Relaxed point defects in InAlP2 (P-4m2)

Each is one defect in a periodic cell, named by the atoms that it adds and removes. Nearby atoms may have rearranged, and its site needn't be the most stable one. Unless it was free, the lattice is the bulk crystal's, which may come from another functional.

Au in place of one In atom (Al12AuIn11P24, atomic moments summing to 1.1 μB), relaxed in r2SCAN:
48
Lattice="-4.0164 -8.0328 -5.6932 4.0164 -8.0328 5.6932 -8.0328 4.0164 5.6932" pbc="T T T"
Al -2.013 -10.024 -2.826
Al -6.026 -6.036 -2.828
Al -2.016 -6.036 -2.828
P -1.994 -12.057 -1.554
P -6.036 -8.031 -1.528
P -2.007 -8.031 -1.518
P -6.064 -4.019 -1.543
P -2.032 -4.011 -1.546
In -3.998 -12.058 0
In -4.024 -8.035 0.021
Au -12.04 -4.016 0.004
In -8.126 -4.015 -0.013
In -4.043 -4.013 0.014
In -0.007 -3.942 0.002
P -8.058 -6.016 1.547
P 0.017 -5.999 1.547
P -8.056 -2.007 1.541
P -0.004 -14.157 1.564
P -4.009 -10.055 1.559
P 0.012 -10.068 1.552
P -4.013 -6.022 1.566
P -4.015 -1.999 1.558
P -0.001 -1.905 1.562
Al -6.042 -10.051 2.822
Al -1.997 -10.053 2.847
Al -6.038 -6.025 2.835
Al -1.989 -6.022 2.845
Al -6.043 -2.004 2.833
Al -2.007 -1.99 2.86
P -6.142 -12.058 4.111
P -6.017 -8.044 4.12
P -1.952 -8.038 4.129
P 2.125 -8.037 4.127
P -6.029 -4.016 4.122
P -1.988 -4.014 4.132
P -6.047 0.01 4.121
In -8.011 -8.107 5.695
In -3.99 -8.048 5.66
In 0.092 -8.035 5.685
In -8.018 -4.018 5.7
In -4.013 -4.011 5.666
In -4.045 0.019 5.682
P -4.018 -6.035 7.195
P 0.011 -6.028 7.244
P -4.016 -1.998 7.207
Al -5.996 -6.032 8.526
Al -2.029 -6.025 8.504
Al -5.995 -2.009 8.527

Au in place of one In atom (Al12AuIn11P24, charge +2), relaxed in r2SCAN:
48
Lattice="-4.0164 -8.0328 -5.6932 4.0164 -8.0328 5.6932 -8.0328 4.0164 5.6932" pbc="T T T"
Al -1.978 -9.998 -2.797
Al -6.075 -6.053 -2.796
Al -1.984 -6.058 -2.793
P -1.997 -12.052 -1.547
P -6.04 -8.028 -1.508
P -2.012 -8.033 -1.483
P -6.086 -4.028 -1.538
P -2.056 -4.018 -1.538
Au -0.002 -16.054 0.007
In -4.003 -12.042 0.004
In -4.034 -8.041 0.049
In -8.144 -4.024 0.02
In -4.064 -4.025 0.034
P -8.067 -2.005 1.535
P -4.023 -2 1.549
P -0.01 -14.197 1.581
P -4.006 -10.065 1.583
P 0.012 -10.079 1.564
P -8.057 -6.028 1.556
P -4.008 -6.027 1.576
P 0.036 -5.992 1.556
P -0.004 -1.86 1.571
Al -6.056 -10.021 2.8
Al -6.026 -6.019 2.838
Al -1.98 -6.004 2.84
Al -6.05 -2.014 2.827
Al -1.997 -10.059 2.862
Al -2.049 -1.965 2.884
P -6.195 -12.068 4.101
P -6.002 -8.046 4.119
P -1.918 -8.028 4.113
P 2.169 -8.04 4.108
P -6.028 -4.014 4.116
P -1.968 -3.999 4.119
P -6.055 0.007 4.106
In -3.964 -8.059 5.645
In -4.008 -4.007 5.636
In -7.995 -8.107 5.67
In 0.105 -8.035 5.706
In -8 -4.021 5.693
In -4.064 0.03 5.674
In -8.04 0.078 5.667
P -4.021 -6.036 7.161
P 0.003 -6.017 7.238
P -4.003 -1.996 7.181
Al -5.975 -6.081 8.491
Al -2.058 -6.058 8.466
Al -5.957 -1.965 8.492

Au in place of one In atom (Al12AuIn11P24, charge -2), relaxed in r2SCAN:
48
Lattice="-4.0164 -8.0328 -5.6932 4.0164 -8.0328 5.6932 -8.0328 4.0164 5.6932" pbc="T T T"
Al -2.07 -10.055 -2.876
Al -5.98 -6.014 -2.887
Al -2.067 -6.006 -2.878
P -2.003 -12.065 -1.568
P -6.037 -8.03 -1.567
P -2.017 -8.03 -1.573
P -6.037 -4.013 -1.561
P -2.004 -3.998 -1.561
In -8.109 -4.014 -0.062
In -0.013 -12.118 0.035
In -4.024 -8.037 -0.021
In -0.02 -8.03 -0.009
In -4.019 -3.997 -0.019
In -0.011 -3.944 0.039
P -0.004 -14.134 1.515
P -4.026 -10.043 1.533
P -0.009 -10.042 1.531
P -8.063 -6.014 1.535
P -4.037 -6.021 1.538
P -0.018 -6.019 1.536
P -8.058 -2.017 1.538
P -4.019 -1.995 1.546
P -0.01 -1.928 1.52
Al -2.012 -10.043 2.83
Al -6.057 -6.036 2.83
Al -2.021 -6.033 2.835
Al -6.042 -1.997 2.825
Al -1.969 -2.01 2.813
Al -6.038 -10.095 2.854
Al 1.99 -9.99 2.867
Al 1.983 -6.078 2.866
P -6.11 -12.056 4.145
P -6.049 -8.048 4.122
P -2.02 -8.037 4.133
P -6.037 -4.017 4.121
P -2.021 -4.023 4.131
P -6.047 0.009 4.126
P 2.083 -8.033 4.162
In 0.062 -8.031 5.637
In -4.036 -8.036 5.682
In -4.025 -4.023 5.691
In 0.008 -4.034 5.679
In -4.031 0.002 5.678
P -4.03 -6.031 7.238
P 0.007 -6.04 7.231
P -4.037 -2.007 7.231
Al -2.001 -5.982 8.542
Au -4.012 -4.018 11.368

Au in place of one In atom (Al12AuIn11P24, charge -1, atomic moments summing to 0.6 μB), relaxed in r2SCAN:
48
Lattice="-4.0164 -8.0328 -5.6932 4.0164 -8.0328 5.6932 -8.0328 4.0164 5.6932" pbc="T T T"
Al -5.995 -6.055 -2.865
Al -2.039 -10.025 -2.846
P -2.001 -12.07 -1.57
P -6.015 -4.033 -1.57
P -2.012 -4.007 -1.555
P -6.04 -8.038 -1.532
P -1.999 -8.024 -1.538
In -8.08 -4.004 -0.055
In -8.055 -8.011 0.008
In -4.015 -8.031 -0.001
In 0.006 -8.035 0.011
In -4.021 -4.006 0.002
In -0.011 -3.924 0.021
P 0.035 -14.18 1.546
P 0.005 -10.084 1.524
P -4.002 -10.048 1.532
P -8.057 -5.996 1.547
P 0.005 -6 1.547
P -8.034 -2.006 1.535
P -4.025 -6.019 1.554
P -4.028 -2 1.562
P -0.036 -1.895 1.572
Al -6.01 -10.064 2.832
Al -1.996 -10.059 2.83
Al -6.046 -6.013 2.84
Al -2.006 -6.039 2.843
Al -10.038 -2.006 2.845
Al -6.041 -1.982 2.845
Al 2.001 -10.021 2.85
Al 2.019 -6.079 2.864
Al -2.016 -2.011 2.86
P -1.996 -8.051 4.128
P -6.022 -8.036 4.113
P -6.026 -4.002 4.135
P -2.007 -4.033 4.139
P -6.042 0.036 4.138
P -6.089 -12.012 4.15
P 2.079 -8.066 4.164
In -8.018 -8.132 5.691
In -4.011 -8.026 5.678
In 0.058 -8.044 5.657
In -4.014 -4.012 5.694
In 0.017 -4.037 5.687
Au -8.018 3.99 5.688
P -4.019 -6.023 7.234
P 0.012 -6.041 7.237
P -4.017 -1.998 7.234
Al -2.007 -5.966 8.544

Au in place of one In atom (Al12AuIn11P24, charge +1, atomic moments summing to 0.6 μB), relaxed in r2SCAN:
48
Lattice="-4.0164 -8.0328 -5.6932 4.0164 -8.0328 5.6932 -8.0328 4.0164 5.6932" pbc="T T T"
Al -2.008 -9.995 -2.815
Al -6.036 -6.07 -2.83
P -2 -12.056 -1.56
P -6.056 -4.036 -1.563
P -6.047 -8.036 -1.512
P -2.004 -8.021 -1.501
P -2.05 -4.013 -1.541
In -3.999 -12.05 0
In -4.027 -8.023 0.025
In -8.115 -4 -0.013
In -4.058 -4.017 0.025
In -0.019 -3.929 -0.009
P 0.011 -10.09 1.539
P -3.995 -10.047 1.548
P -8.045 -1.99 1.532
P 0.039 -14.196 1.563
P -8.065 -5.997 1.552
P -4.015 -6.02 1.572
P 0.03 -5.993 1.562
P -4.035 -2 1.561
P -0.056 -1.868 1.594
Al -1.994 -10.061 2.842
Al -6.023 -10.004 2.792
Al -6.038 -5.996 2.838
Al -1.99 -6.02 2.845
Al -6.051 -1.983 2.842
Al -10.004 -2.024 2.881
Al -2.063 -1.995 2.895
P -6.149 -11.995 4.111
P 2.135 -8.075 4.134
P -5.999 -8.021 4.109
P -1.938 -8.043 4.117
P -6.029 -3.992 4.127
P -1.988 -4.022 4.138
P -6.057 0.042 4.126
In -7.993 -8.119 5.66
In -3.973 -8.034 5.653
In 0.084 -8.04 5.697
In -8.008 -4.018 5.7
In -4.016 -4.002 5.664
In -4.061 0.041 5.689
Au -8.007 3.987 5.699
P -4.017 -6.023 7.19
P 0.009 -6.022 7.241
P -4.005 -1.986 7.201
Al -5.997 -6.063 8.5
Al -2.043 -6 8.5
Al -5.966 -2.006 8.524
